Relaxed point defects in PtSiS (Pca21)

Each is one defect in a periodic cell, named by the atoms that it adds and removes. Nearby atoms may have rearranged, and its site needn't be the most stable one. Unless it was free, the lattice is the bulk crystal's, which may come from another functional.

One interstitial Pt atom (Pt17S16Si16, charge +1, atomic moments summing to 0.8 μB), loosely relaxed in r2SCAN+rVV10:
49
Lattice="-5.7831 -5.8662 5.7308 5.7831 -5.8662 5.7308 -5.7831 5.8662 5.7308" pbc="T T T"
Pt -0.246 -1.476 2.96
Si -2.371 -0.748 3.519
S -2.216 -3.572 4.967
S 3.416 -3.723 5.085
S 0.588 -2.093 5.134
S -2.3 2.085 5.103
Pt 0.058 -4.442 5.73
Pt -2.898 -1.372 5.748
Pt -5.764 1.421 5.732
Si -2.593 -5.065 6.348
Si 2.248 -5.103 6.371
Si -0.681 -0.743 6.384
Si -3.573 0.786 6.38
Pt -4.472 -5.876 7.183
S -3.449 -7.981 8
S 2.207 -7.996 7.981
S -6.515 -3.671 7.984
S -0.579 -3.714 8.006
S -3.543 -2.127 7.987
S -6.453 2.115 7.976
Pt -0.054 -7.28 8.614
Pt 2.789 -4.446 8.592
Pt -5.873 -1.39 8.571
Pt -0.1 -1.385 8.593
Pt -2.99 1.401 8.595
Pt -2.797 -4.407 8.688
Si -5.254 -5.04 9.238
Si -8.065 -0.771 9.168
Si -2.313 -0.781 9.22
Si -5.188 0.775 9.214
Si -2.222 -6.632 9.296
Si 0.614 -5.104 9.262
S -5.155 -2.13 10.807
S 0.594 -2.142 10.805
S 0.577 -7.981 10.861
S -2.295 -3.744 10.9
Pt -0.194 -10.252 11.415
Pt -8.466 -1.473 11.38
Pt -2.897 -1.429 11.448
Pt -2.886 -7.264 11.468
Pt -5.77 -4.438 11.459
Si -0.73 -0.802 12.008
Si -0.667 -6.624 12.091
Si -3.585 -5.101 12.109
Si -6.298 -0.816 12.104
S -3.574 -7.975 13.711
S -6.458 -3.739 13.706
Pt -3.018 -4.463 14.316
Si -5.242 -5.068 14.996

One interstitial Pt atom (Pt17S16Si16, charge +5, atomic moments summing to 0.8 μB), loosely relaxed in r2SCAN+rVV10:
49
Lattice="-5.7831 -5.8662 5.7308 5.7831 -5.8662 5.7308 -5.7831 5.8662 5.7308" pbc="T T T"
Pt -0.036 -1.417 2.887
Pt -2.886 1.399 2.917
Si -2.236 -0.783 3.563
S -2.277 -3.706 5.137
S 3.545 -3.732 5.132
S 0.671 -2.116 5.135
S -2.257 2.097 5.148
S -5.127 -2.119 5.208
S -5.162 3.757 5.152
Pt -5.774 -4.424 5.749
Pt 0.165 -4.362 5.674
Pt -2.829 -1.436 5.79
Pt -5.721 1.423 5.796
Si -3.63 -5.044 6.338
Si 2.36 -5.081 6.404
Si -0.643 -0.798 6.427
Si -6.441 -0.733 6.416
Si -3.501 0.763 6.411
Si -6.416 5.112 6.405
Pt -1.378 -5.752 7.214
S -3.534 -8.022 7.999
S -6.418 -3.717 8.004
S -3.541 -2.111 8.039
S -6.445 2.139 8.013
S 2.268 -7.989 8.055
S -0.415 -3.814 8.056
Pt -0.053 -1.389 8.65
Pt -2.921 1.417 8.618
Pt -3.051 -4.393 8.689
Pt -5.846 -1.407 8.653
Pt 0.039 -7.308 8.828
Si -8.186 -0.761 9.146
Si -5.109 0.842 9.161
Si -2.323 -6.714 9.314
Si -5.235 -5.096 9.276
Si -2.245 -0.75 9.282
Si 0.775 -5.129 9.396
S -4.977 -2.304 10.842
S -2.248 -3.755 10.896
Si -6.403 -0.804 10.991
Pt -8.712 -1.441 11.444
Pt -2.844 -7.294 11.521
Pt -5.741 -4.5 11.506
Pt -2.825 -1.409 11.508
Si -3.529 -5.103 12.135
S -3.553 -8.027 13.714
S -6.429 -3.729 13.733
Pt -2.978 -4.437 14.353
Si -5.196 -5.05 14.977

One interstitial Pt atom (Pt17S16Si16, charge -1, atomic moments summing to 0.7 μB), loosely relaxed in r2SCAN+rVV10:
49
Lattice="-5.7831 -5.8662 5.7308 5.7831 -5.8662 5.7308 -5.7831 5.8662 5.7308" pbc="T T T"
Pt -0.246 -1.472 2.939
Si -2.362 -0.756 3.513
S -2.233 -3.604 4.987
S 3.39 -3.696 5.072
S 0.599 -2.072 5.132
S -2.298 2.053 5.098
Pt 0.093 -4.463 5.709
Pt -2.895 -1.381 5.749
Pt -5.765 1.407 5.724
Si -2.496 -5.126 6.409
Si 2.257 -5.099 6.354
Si -0.668 -0.742 6.376
Si -3.572 0.772 6.375
Pt -4.456 -5.825 7.161
S -3.485 -7.996 7.998
S 2.195 -7.985 7.979
S -6.515 -3.672 7.982
S -0.571 -3.691 7.998
S -3.53 -2.132 8.005
S -6.45 2.113 7.981
Pt -0.069 -7.282 8.618
Pt 2.785 -4.454 8.587
Pt -5.879 -1.389 8.57
Pt -0.09 -1.38 8.594
Pt -2.997 1.402 8.584
Pt -2.802 -4.397 8.737
Si 0.603 -5.1 9.244
Si -5.225 -5.033 9.217
Si -8.074 -0.772 9.182
Si -2.301 -0.775 9.227
Si -5.183 0.77 9.212
Si -2.249 -6.632 9.281
S 0.586 -2.167 10.796
S -5.169 -2.112 10.832
S 0.589 -7.987 10.868
S -2.286 -3.723 10.934
Pt -8.505 -1.522 11.348
Pt -0.227 -10.247 11.392
Pt -5.768 -4.437 11.444
Pt -2.891 -7.251 11.461
Pt -2.877 -1.418 11.452
Si -0.689 -0.796 12.029
Si -0.668 -6.634 12.087
Si -3.586 -5.086 12.114
Si -6.369 -0.789 12.125
S -3.57 -7.969 13.702
S -6.466 -3.729 13.706
Pt -3.021 -4.459 14.322
Si -5.246 -5.061 15.007

One interstitial Si atom (Pt16S16Si17, charge +2), loosely relaxed in r2SCAN+rVV10:
49
Lattice="-5.7831 -5.8662 5.7308 5.7831 -5.8662 5.7308 -5.7831 5.8662 5.7308" pbc="T T T"
Pt -0.075 -1.476 2.891
Si -2.297 -0.802 3.443
S -2.298 -3.794 5.096
S 3.396 -3.738 5.112
S 0.611 -2.19 5.093
S -2.27 2.099 5.082
Pt -2.882 -1.465 5.626
Pt 0.002 -4.506 5.716
Si -0.591 -0.774 6.199
Si -3.597 0.761 6.203
Si -3.542 -5.156 6.35
Si 2.159 -5.128 6.416
Si -6.359 4.953 6.465
S -3.562 -8.035 7.989
S 2.199 -8.044 8.013
S -6.477 -3.812 7.953
S -0.682 -3.805 7.951
S -3.71 -2.308 7.95
Si -2.268 -0.788 7.95
S -6.47 2.067 7.976
Pt -0.04 -1.458 8.464
Pt -3.013 1.385 8.472
Pt -0.096 -7.321 8.599
Pt -2.985 -4.528 8.58
Pt 2.792 -4.489 8.58
Pt -5.902 -1.451 8.593
Si -2.289 -6.683 9.24
Si -5.186 -5.14 9.204
Si 0.574 -5.132 9.212
Si -8.084 -0.798 9.242
Si -5.223 0.719 9.21
Si -1.672 -0.072 10.126
S 0.547 -8.06 10.844
S -2.277 -3.748 10.822
S 0.61 -2.188 10.848
S -5.155 -2.135 10.845
Pt 0.01 -10.417 11.423
Pt -5.737 -4.463 11.403
Pt -0.002 -4.496 11.439
Pt -2.889 -7.28 11.467
Pt -8.647 -1.463 11.455
Pt -2.85 -1.429 11.547
Si -0.686 -6.679 12.1
Si -3.529 -5.082 12.074
Si -6.446 -0.823 12.099
S -3.551 -8.008 13.722
S -6.439 -3.753 13.675
Pt -2.974 -4.485 14.317
Si -5.157 -5.123 14.881

One interstitial Si atom (Pt16S16Si17, charge +4), relaxed in r2SCAN+rVV10:
49
Lattice="-5.7831 -5.8662 5.7308 5.7831 -5.8662 5.7308 -5.7831 5.8662 5.7308" pbc="T T T"
Pt -0.019 -1.434 2.899
Pt -2.916 1.425 2.898
Si -2.207 -0.843 3.42
Si -3.482 0.76 5.137
S -5.126 3.733 5.15
S -2.255 -3.724 5.175
S 3.541 -3.744 5.191
S 0.64 -2.112 5.171
Pt -2.853 -1.415 5.73
Pt -5.72 -4.471 5.779
Pt 0.038 -4.429 5.833
Pt -5.682 1.364 5.765
Si -3.528 -5.093 6.422
Si 2.264 -5.115 6.39
Si -0.589 -0.753 6.422
Si -6.378 5.073 6.411
Si -4.163 0.052 7.309
S -3.537 -8.024 8.007
S 2.234 -8.012 8.013
S -6.387 -3.75 8.024
S -0.656 -3.703 8.025
S -6.418 2.115 8.021
S -3.434 -2.132 8.051
Pt -0.087 -7.314 8.605
Pt -2.943 -4.497 8.648
Pt -5.758 -1.383 8.59
Pt -0.025 -1.408 8.647
Pt -2.972 1.383 8.746
Si 0.508 -5.13 9.115
Si -2.302 -6.694 9.26
Si -5.132 -5.12 9.293
Si -8.044 -0.75 9.263
Si -2.166 -0.76 9.37
Si -5.222 0.855 9.414
S 0.611 -8.043 10.855
S -2.223 -3.777 10.907
S -7.859 -3.578 10.851
S -5.122 -2.092 10.871
Pt -2.867 -7.3 11.503
Pt -5.689 -4.456 11.507
Pt -8.608 -1.385 11.49
Pt -2.814 -1.43 11.52
Si -0.694 -6.72 12.053
Si -6.416 -0.767 12.132
Si -3.506 -5.109 12.154
S -3.507 -7.991 13.753
S -6.442 -3.771 13.763
Pt -2.939 -4.45 14.364
Si -5.142 -5.09 15.012

One interstitial Si atom (Pt16S16Si17, charge -2), loosely relaxed in r2SCAN+rVV10:
49
Lattice="-5.7831 -5.8662 5.7308 5.7831 -5.8662 5.7308 -5.7831 5.8662 5.7308" pbc="T T T"
Pt -0.027 -1.393 2.867
Si -2.21 -0.746 3.44
S -2.194 -3.727 5.132
S -5.096 -2.044 5.102
S -2.204 2.174 5.131
S 3.56 -3.709 5.179
S 0.676 -2.085 5.156
S -5.106 3.778 5.156
Pt -5.711 -4.491 5.731
Pt -2.764 -1.208 5.651
Pt -5.717 1.458 5.741
Pt 0.099 -4.44 5.764
Si -3.452 -5.06 6.388
Si 2.302 -5.074 6.405
Si -6.373 -0.719 6.398
Si -0.583 -0.725 6.379
Si -3.499 0.889 6.375
Si -6.366 5.103 6.4
S -3.967 -3.125 7.593
Si -3.586 -1.101 7.912
S -3.464 -7.964 8.042
S 2.3 -7.969 7.98
S -6.49 -3.77 8.018
S -0.639 -3.761 8.034
S -6.396 2.16 8.014
Pt 0.007 -7.283 8.616
Pt 2.846 -4.455 8.602
Pt 0.019 -1.375 8.619
Pt -5.869 -1.225 8.642
Pt -2.879 1.531 8.646
Pt -2.877 -4.69 8.755
Si -2.16 -6.755 9.337
Si -5.15 -5.107 9.272
Si 0.644 -5.076 9.252
Si -8.083 -0.754 9.288
Si -5.111 0.891 9.269
Si -2.066 -0.642 9.409
S -5.097 -2.063 10.83
S -2.226 -3.735 10.901
Pt -2.785 -7.291 11.54
Pt -5.68 -4.42 11.479
Pt -8.603 -1.373 11.5
Pt -2.778 -1.382 11.508
Si -3.478 -5.086 12.14
Si -6.37 -0.767 12.123
S -6.357 -3.732 13.746
S -3.538 -7.973 13.758
Pt -2.94 -4.429 14.361
Si -5.117 -5.074 14.992

One interstitial Si atom (Pt16S16Si17, charge +3, atomic moments summing to 0.8 μB), loosely relaxed in r2SCAN+rVV10:
49
Lattice="-5.7831 -5.8662 5.7308 5.7831 -5.8662 5.7308 -5.7831 5.8662 5.7308" pbc="T T T"
Pt -0.021 -1.426 2.9
Si -2.207 -0.827 3.413
S -5.167 -2.168 5.133
Si -3.506 0.756 5.128
S -5.125 3.747 5.146
S -2.253 -3.732 5.18
S 3.547 -3.745 5.195
S 0.647 -2.113 5.171
Pt -2.827 -1.422 5.705
Pt -5.725 1.383 5.726
Pt -5.717 -4.465 5.787
Pt 0.042 -4.432 5.828
Si -3.524 -5.093 6.43
Si 2.267 -5.116 6.38
Si -0.589 -0.757 6.414
Si -6.379 5.078 6.407
Si -4.163 0.046 7.303
S -3.535 -8.03 8.014
S 2.239 -8.012 8.015
S -6.37 -3.736 8.032
S -0.647 -3.713 8.026
S -3.432 -2.155 8.043
S -6.422 2.128 8.037
Pt -0.079 -7.316 8.605
Pt 2.863 -4.441 8.594
Pt -5.803 -1.377 8.607
Pt -0.029 -1.408 8.644
Pt -2.931 -4.497 8.656
Pt -2.973 1.378 8.743
Si 0.53 -5.135 9.124
Si -2.292 -6.696 9.264
Si -5.126 -5.111 9.294
Si -8.051 -0.753 9.27
Si -2.18 -0.776 9.354
Si -5.234 0.853 9.404
S -2.235 -3.779 10.911
S -7.866 -3.588 10.857
S -5.114 -2.099 10.878
Pt -2.854 -7.301 11.505
Pt -5.687 -4.457 11.514
Pt -8.609 -1.385 11.498
Pt -2.814 -1.432 11.515
Si -0.677 -6.696 12.071
Si -6.41 -0.773 12.132
Si -3.506 -5.115 12.161
S -3.511 -7.987 13.753
S -6.443 -3.773 13.768
Pt -2.947 -4.45 14.374
Si -5.148 -5.09 15.018

One interstitial Si atom (Pt16S16Si17, charge -1, atomic moments summing to 0.8 μB), loosely relaxed in r2SCAN+rVV10:
49
Lattice="-5.7831 -5.8662 5.7308 5.7831 -5.8662 5.7308 -5.7831 5.8662 5.7308" pbc="T T T"
Pt -0.018 -1.389 2.888
Pt -2.915 1.42 2.892
Si -2.206 -0.74 3.484
S -2.19 -3.811 5.087
S -5.132 -2.068 5.095
S -2.215 2.136 5.148
S 3.569 -3.713 5.191
S 0.673 -2.106 5.152
S -5.116 3.768 5.154
Pt -5.699 -4.476 5.746
Pt -2.776 -1.332 5.673
Pt -5.724 1.448 5.73
Pt 0.09 -4.448 5.769
Si -3.464 -5.101 6.376
Si 2.299 -5.07 6.419
Si -0.583 -0.758 6.378
Si -6.395 -0.725 6.4
Si -3.529 0.847 6.365
Si -6.356 5.111 6.418
S -3.708 -2.922 7.44
S -3.485 -7.96 8.035
S 2.292 -7.974 8.017
S -0.616 -3.76 8.027
S -6.414 -3.731 8.017
Si -3.657 -0.899 8.023
S -6.405 2.16 8
Pt -0.008 -7.281 8.615
Pt 0.005 -1.394 8.623
Pt -2.86 -4.609 8.692
Pt -5.899 -1.249 8.653
Pt -2.884 1.531 8.66
Si 0.657 -5.088 9.249
Si -2.189 -6.714 9.318
Si -5.12 -5.092 9.267
Si -8.107 -0.772 9.281
Si -5.15 0.897 9.284
Si -2.036 -0.635 9.462
S -5.102 -2.088 10.843
S -2.236 -3.728 10.881
Pt -2.801 -7.287 11.522
Pt -5.696 -4.44 11.477
Pt -8.614 -1.404 11.497
Pt -2.771 -1.378 11.545
Si -3.492 -5.087 12.12
Si -6.378 -0.784 12.118
S -3.538 -7.991 13.741
S -6.371 -3.731 13.745
Pt -2.946 -4.448 14.338
Si -5.126 -5.079 14.987

One interstitial S atom (Pt16S17Si16, charge +2), loosely relaxed in r2SCAN+rVV10:
49
Lattice="-5.7831 -5.8662 5.7308 5.7831 -5.8662 5.7308 -5.7831 5.8662 5.7308" pbc="T T T"
Pt -0.099 -1.369 2.897
Si -2.317 -0.728 3.532
S -1.985 -3.295 4.847
S 3.464 -3.731 5.141
S -2.293 2.02 5.141
S -5.169 3.808 5.148
S 0.638 -2.063 5.153
Si -2.52 -5.198 5.423
Pt 0.023 -4.425 5.744
Pt -5.764 1.462 5.747
Pt -2.901 -1.349 5.798
Si 2.232 -5.104 6.411
Si -0.673 -0.738 6.436
Si -3.592 0.807 6.432
S -4.037 -5.106 6.843
S 2.22 -7.98 8.014
S -3.535 -7.941 7.979
S -0.694 -3.703 8.017
S -3.553 -2.053 8.036
S -6.435 2.162 7.962
S -6.505 -3.689 8.063
Pt -0.091 -7.241 8.631
Pt 2.767 -4.44 8.616
Pt -5.843 -1.379 8.576
Pt -0.106 -1.37 8.645
Pt -2.976 1.464 8.631
Pt -3.036 -4.35 8.77
Si -8.039 -0.863 9.09
Si -5.17 0.811 9.214
Si -2.306 -6.601 9.274
Si -5.267 -5.063 9.346
Si 0.564 -5.054 9.259
Si -2.302 -0.719 9.276
S -5.136 -2.116 10.844
S 0.59 -7.927 10.866
S -2.284 -3.729 10.903
Pt -8.464 -1.569 11.328
Pt -0.136 -10.202 11.518
Pt -2.867 -7.253 11.486
Pt -5.78 -4.432 11.528
Pt -2.872 -1.405 11.487
Si -0.652 -6.588 12.097
Si -3.582 -5.096 12.132
Si -6.331 -0.822 12.125
Si -0.697 -0.743 12.136
S -3.61 -7.999 13.709
S -6.461 -3.704 13.757
Pt -3.004 -4.458 14.371
Si -5.26 -5.048 15.014

One interstitial S atom (Pt16S17Si16, charge +4), loosely relaxed in r2SCAN+rVV10:
49
Lattice="-5.7831 -5.8662 5.7308 5.7831 -5.8662 5.7308 -5.7831 5.8662 5.7308" pbc="T T T"
Pt -0.101 -1.368 2.902
Si -2.312 -0.698 3.522
S -1.974 -3.152 4.786
S -5.169 -2.091 5.147
Si -2.247 -5.185 5.188
S 3.529 -3.768 5.184
S 0.655 -2.069 5.171
S -2.319 2.204 5.172
Pt -0.012 -4.398 5.731
Pt -5.784 1.447 5.745
Pt -2.902 -1.286 5.798
Si 2.235 -5.115 6.424
Si -6.416 -0.749 6.374
Si -0.672 -0.714 6.447
Si -3.602 0.871 6.442
S -3.803 -5.189 6.647
S -6.446 2.155 7.941
S 2.205 -7.966 8.012
S -6.468 -3.718 8.049
S -0.701 -3.71 8.01
S -3.581 -2.076 8.013
S -3.571 -7.979 8.074
Pt 2.769 -4.41 8.624
Pt -5.856 -1.402 8.597
Pt -0.117 -1.379 8.647
Pt -0.082 -7.255 8.664
Pt -3.02 -4.441 8.713
Pt -2.977 1.45 8.655
Si -8.056 -0.847 9.023
Si -5.176 0.802 9.202
Si -2.276 -6.632 9.332
Si -5.262 -5.069 9.344
Si 0.571 -5.054 9.264
Si -2.323 -0.748 9.27
S -2.33 -3.755 10.846
S -5.21 -2.093 10.864
S 0.556 -2.094 10.893
Pt -0.059 -10.302 11.515
Pt -2.86 -7.275 11.52
Pt -5.787 -4.408 11.537
Pt -2.912 -1.418 11.486
Pt -8.722 -1.462 11.564
Si -3.597 -5.11 12.115
Si -6.359 -0.819 12.203
Si -0.742 -0.781 12.154
S -3.638 -8.002 13.738
S -6.468 -3.706 13.771
Pt -2.991 -4.419 14.358
Si -5.252 -5.06 14.985

One interstitial S atom (Pt16S17Si16, charge +3, atomic moments summing to 0.8 μB), loosely relaxed in r2SCAN+rVV10:
49
Lattice="-5.7831 -5.8662 5.7308 5.7831 -5.8662 5.7308 -5.7831 5.8662 5.7308" pbc="T T T"
Pt -0.096 -1.368 2.896
Si -2.312 -0.708 3.524
S -1.966 -3.18 4.805
S -5.18 -2.077 5.144
S -2.297 2.114 5.142
S 3.499 -3.751 5.165
S 0.648 -2.064 5.164
Si -2.325 -5.168 5.267
Pt -0.006 -4.405 5.741
Pt -5.776 1.453 5.748
Pt -2.903 -1.308 5.801
Si 2.23 -5.111 6.416
Si -6.429 -0.739 6.378
Si -0.672 -0.721 6.442
Si -3.596 0.849 6.438
S -3.882 -5.169 6.713
S -3.558 -7.969 8.043
S 2.211 -7.971 8.014
S -6.478 -3.708 8.049
S -0.702 -3.707 8.018
S -3.573 -2.067 8.022
S -6.444 2.154 7.951
Pt 2.769 -4.424 8.616
Pt -5.856 -1.394 8.594
Pt -0.113 -1.378 8.644
Pt -2.98 1.455 8.649
Pt -0.087 -7.248 8.651
Pt -3.025 -4.4 8.733
Si -8.059 -0.869 9.095
Si -5.179 0.805 9.211
Si -2.292 -6.619 9.306
Si -5.257 -5.065 9.339
Si 0.569 -5.054 9.264
Si -2.315 -0.737 9.272
S -2.312 -3.743 10.874
S -5.184 -2.1 10.858
S 0.574 -2.083 10.885
Pt -0.083 -10.259 11.512
Pt -2.864 -7.264 11.505
Pt -5.783 -4.417 11.53
Pt -8.638 -1.513 11.47
Pt -2.895 -1.415 11.487
Si -3.59 -5.104 12.123
Si -0.721 -0.762 12.143
Si -6.363 -0.826 12.174
S -3.622 -8.003 13.725
S -6.467 -3.706 13.764
Pt -2.999 -4.441 14.365
Si -5.254 -5.057 14.995

One interstitial S atom (Pt16S17Si16, charge +1, atomic moments summing to 0.8 μB), loosely relaxed in r2SCAN+rVV10:
49
Lattice="-5.7831 -5.8662 5.7308 5.7831 -5.8662 5.7308 -5.7831 5.8662 5.7308" pbc="T T T"
Pt -0.097 -1.365 2.893
Si -2.313 -0.728 3.538
S -1.991 -3.272 4.855
S 3.444 -3.719 5.146
S -2.3 2.017 5.146
S 0.636 -2.064 5.152
S -5.165 3.801 5.151
Si -2.52 -5.194 5.397
Pt 0.012 -4.439 5.748
Pt -2.898 -1.336 5.809
Pt -5.767 1.462 5.758
Si 2.228 -5.101 6.412
Si -0.671 -0.738 6.429
Si -3.596 0.811 6.439
S -4.031 -5.062 6.827
S 2.221 -7.976 8.026
S -3.539 -7.938 7.982
S -0.693 -3.714 8.022
S -3.549 -2.054 8.044
S -6.441 2.158 7.971
S -6.503 -3.699 8.06
Pt -0.09 -7.241 8.634
Pt 2.771 -4.443 8.621
Pt -5.842 -1.385 8.576
Pt -0.108 -1.377 8.639
Pt -2.983 1.467 8.637
Pt -3.006 -4.362 8.773
Si -8.037 -0.868 9.101
Si -5.179 0.808 9.221
Si -2.305 -6.6 9.271
Si -5.245 -5.062 9.333
Si 0.566 -5.056 9.267
Si -2.303 -0.718 9.28
S 0.589 -7.93 10.868
S -2.278 -3.717 10.92
S -5.134 -2.119 10.851
Pt -8.462 -1.574 11.335
Pt -0.146 -10.211 11.468
Pt -2.869 -7.248 11.481
Pt -5.775 -4.433 11.516
Pt -2.866 -1.402 11.495
Si -0.658 -6.592 12.1
Si -3.579 -5.089 12.123
Si -6.344 -0.829 12.127
Si -0.689 -0.735 12.126
S -3.608 -8 13.714
S -6.464 -3.707 13.752
Pt -3.011 -4.483 14.359
Si -5.26 -5.06 15

Pt in place of one Si atom (Pt17S16Si15, charge +2), loosely relaxed in r2SCAN+rVV10:
48
Lattice="-5.7831 -5.8662 5.7308 5.7831 -5.8662 5.7308 -5.7831 5.8662 5.7308" pbc="T T T"
Pt -0.056 -1.414 2.866
Si -2.234 -0.735 3.526
S 3.5 -3.787 5.122
S -2.263 -3.731 5.116
S -5.139 -2.132 5.132
S 0.647 -2.144 5.093
S -2.242 2.132 5.105
S -5.148 3.73 5.125
Pt -5.746 -4.483 5.705
Pt 0.05 -4.465 5.722
Pt -2.801 -1.384 5.749
Pt -5.738 1.41 5.709
Si -3.531 -5.101 6.344
Si -0.561 -0.777 6.325
Si -3.537 0.816 6.307
Si 2.241 -5.092 6.403
Si -6.411 5.071 6.384
S -3.522 -7.992 7.98
S 2.254 -7.96 7.998
S -6.412 -3.759 7.964
S -0.61 -3.767 7.961
S -3.558 -2.145 7.984
S -6.438 2.134 7.955
Pt 0.071 -1.459 8.54
Pt -3.017 1.511 8.523
Pt -0.043 -7.283 8.59
Pt -2.956 -4.493 8.583
Pt 2.834 -4.446 8.605
Pt -5.859 -1.404 8.585
Si -2.241 -6.675 9.243
Si -5.161 -5.099 9.227
Si 0.624 -5.098 9.226
Pt -2.293 -0.818 9.173
Si -8.052 -0.736 9.245
Si -5.211 0.802 9.215
S -2.252 -3.767 10.835
S -5.166 -2.137 10.861
Pt -5.713 -4.456 11.448
Pt -2.835 -7.284 11.464
Pt -8.616 -1.415 11.459
Pt -2.877 -1.445 11.585
Si -0.632 -6.635 12.086
Si -3.51 -5.089 12.079
Si -6.416 -0.776 12.092
S -3.513 -7.952 13.718
S -6.396 -3.745 13.7
Pt -2.935 -4.431 14.308
Si -5.128 -5.095 14.939

Pt in place of one Si atom (Pt17S16Si15, charge -2), loosely relaxed in r2SCAN+rVV10:
48
Lattice="-5.7831 -5.8662 5.7308 5.7831 -5.8662 5.7308 -5.7831 5.8662 5.7308" pbc="T T T"
Pt -0.081 -1.406 2.827
Si -2.267 -0.785 3.522
S -2.275 -3.749 5.113
S 3.502 -3.713 5.116
S -5.133 -2.126 5.106
S 0.63 -2.12 5.087
S -2.276 2.11 5.126
Pt -5.715 -4.477 5.712
Pt 0.04 -4.461 5.719
Pt -5.74 1.401 5.711
Pt -2.823 -1.404 5.757
Si -3.533 -5.082 6.358
Si 2.25 -5.061 6.366
Si -6.387 -0.785 6.353
Si -0.598 -0.791 6.39
Si -3.546 0.788 6.395
S 2.23 -8.009 8.013
S -3.545 -7.941 7.96
S -6.417 -3.754 7.995
S -0.619 -3.788 7.975
S -3.5 -2.14 8.02
S -6.444 2.125 7.967
Pt 0.235 -1.536 8.45
Pt -0.064 -7.281 8.584
Pt -2.976 -4.481 8.573
Pt 2.842 -4.476 8.598
Pt -5.824 -1.391 8.585
Pt -3.055 1.547 8.591
Si -2.262 -6.631 9.229
Si -5.173 -5.099 9.218
Si 0.626 -5.112 9.219
Si -8.03 -0.757 9.223
Si -5.172 0.789 9.221
Pt -1.987 -0.693 9.252
S -2.3 -3.736 10.844
S -5.174 -2.116 10.841
S 0.626 -2.136 10.825
Pt -2.814 -7.275 11.442
Pt -8.625 -1.398 11.444
Pt -5.738 -4.466 11.454
Pt -2.922 -1.368 11.572
Si -0.673 -0.772 12.04
Si -3.528 -5.099 12.093
Si -6.421 -0.781 12.085
S -3.366 -8.027 13.68
S -6.433 -3.737 13.71
Pt -3.01 -4.473 14.324
Si -5.298 -5.195 14.946

Pt in place of one Si atom (Pt17S16Si15, charge -4), loosely relaxed in r2SCAN+rVV10:
48
Lattice="-5.7831 -5.8662 5.7308 5.7831 -5.8662 5.7308 -5.7831 5.8662 5.7308" pbc="T T T"
Pt -0.079 -1.362 2.79
Si -2.256 -0.784 3.538
S -2.243 -3.737 5.143
S 3.505 -3.695 5.102
S -5.129 -2.088 5.146
S 0.654 -2.114 5.093
S -2.254 2.117 5.11
S -5.085 3.724 5.088
Pt -5.677 -4.464 5.733
Pt 0.087 -4.46 5.722
Pt -5.716 1.409 5.726
Pt -2.8 -1.38 5.794
Si 2.299 -5.128 6.329
Si -3.506 -5.049 6.394
Si -6.384 -0.768 6.377
Si -0.575 -0.785 6.406
Si -3.508 0.807 6.404
S -3.552 -7.831 7.947
S -0.609 -3.759 7.998
S -6.399 -3.732 8.001
S -6.423 2.141 7.987
S -3.412 -2.019 8.102
S 2.195 -8.043 8.159
Pt 0.204 -1.497 8.486
Pt -3.006 1.616 8.515
Pt -0.078 -7.253 8.615
Pt 2.848 -4.478 8.583
Pt -2.955 -4.411 8.611
Pt -5.799 -1.372 8.594
Si -2.279 -6.577 9.242
Si -5.16 -5.075 9.217
Si 0.64 -5.095 9.23
Si -8.011 -0.764 9.222
Si -5.076 0.805 9.209
Pt -1.904 -0.526 9.629
S -2.299 -3.735 10.914
S -5.17 -2.116 10.862
Pt -2.813 -7.259 11.459
Pt -5.731 -4.458 11.46
Pt -8.592 -1.361 11.454
Pt -2.95 -1.507 11.763
Si -0.719 -0.784 11.881
Si -3.527 -5.099 12.129
Si -6.389 -0.765 12.098
S -3.381 -8.023 13.677
S -6.432 -3.711 13.709
Pt -3.007 -4.479 14.365
Si -5.309 -5.171 14.962

Pt in place of one Si atom (Pt17S16Si15, charge +1, atomic moments summing to 0.8 μB), loosely relaxed in r2SCAN+rVV10:
48
Lattice="-5.7831 -5.8662 5.7308 5.7831 -5.8662 5.7308 -5.7831 5.8662 5.7308" pbc="T T T"
Pt -0.06 -1.413 2.867
Si -2.234 -0.735 3.525
S 3.522 -3.755 5.125
S -2.255 -3.732 5.122
S -5.136 -2.116 5.114
S 0.645 -2.132 5.109
S -2.245 2.13 5.114
S -5.145 3.743 5.13
Pt -5.729 -4.464 5.718
Pt 0.061 -4.461 5.726
Pt -5.733 1.413 5.717
Pt -2.803 -1.384 5.755
Si -3.528 -5.105 6.344
Si -3.529 0.817 6.339
Si 2.263 -5.079 6.383
Si -6.408 -0.768 6.357
Si -0.565 -0.767 6.36
Si -6.406 5.09 6.372
S -3.68 -2.291 7.898
S -3.512 -7.992 7.994
S 2.267 -7.955 7.978
S -6.441 -3.761 7.978
S -0.621 -3.761 7.972
S -6.422 2.129 7.969
Pt -2.986 1.508 8.547
Pt -0.036 -7.279 8.589
Pt -2.971 -4.515 8.582
Pt 2.833 -4.445 8.605
Pt -5.863 -1.411 8.589
Pt 0.078 -1.422 8.562
Pt -2.374 -0.912 9.047
Si -2.234 -6.676 9.246
Si -5.175 -5.104 9.234
Si 0.623 -5.091 9.227
Si -8.053 -0.733 9.248
Si -5.175 0.792 9.223
S -2.253 -3.754 10.839
S -5.163 -2.128 10.856
Pt -2.828 -7.278 11.468
Pt -5.712 -4.451 11.455
Pt -8.614 -1.41 11.46
Pt -2.849 -1.414 11.546
Si -3.504 -5.085 12.088
Si -6.407 -0.774 12.094
S -3.509 -7.952 13.729
S -6.392 -3.739 13.707
Pt -2.938 -4.426 14.315
Si -5.139 -5.085 14.953
